Relaxed crystal structures

Ca3PN (Pm-3m), relaxed in PBE:
{"group": "Pm-3m", "cell": {"a": 4.719}, "sites": [["Ca", "3c", 0, 0.5, 0.5], ["P", "1a", 0, 0, 0], ["N", "1b", 0.5, 0.5, 0.5]]}

Ca2NI (R-3m), relaxed in PBE:
{"group": "R-3m", "cell": {"a": 3.814, "c": 21.998}, "sites": [["Ca", "6c", 0, 0, 0.2213], ["I", "3a", 0, 0, 0], ["N", "3b", 0, 0, 0.5]]}

Ca2VN3 (Cmc21), relaxed in PBE:
{"group": "Cmc2_1", "cell": {"a": 11.042, "b": 6.407, "c": 5.182}, "sites": [["Ca", "8b", 0.1597, 0.3246, 0.012], ["V", "4a", 0, 0.1581, 0.5452], ["N", "8b", 0.1366, 0.3045, 0.4892], ["N", "4a", 0, 0.1054, 0.8914]]}

Ca4TiN4 (P-1), no spin, relaxed in PBE:
{"group": "P-1", "cell": {"a": 6.935, "b": 5.879, "c": 7.771, "alpha": 77.36, "beta": 82.26, "gamma": 71.2}, "sites": [["Ti", "2i", 0.2857, 0.8607, 0.2643], ["N", "2i", 0.2581, -0.0289, 0.4838], ["N", "2i", 0.1393, 0.6217, 0.3055], ["N", "2i", 0.5792, 0.6518, 0.2481], ["N", "2i", 1.0982, 0.1513, 0.1127], ["Ca", "2i", 0.841, 0.9106, 0.1915], ["Ca", "2i", 0.2359, 0.4729, 0.0212], ["Ca", "2i", 0.9549, 0.3008, 0.3896], ["Ca", "2i", 0.4263, 0.2989, 0.4336]]}
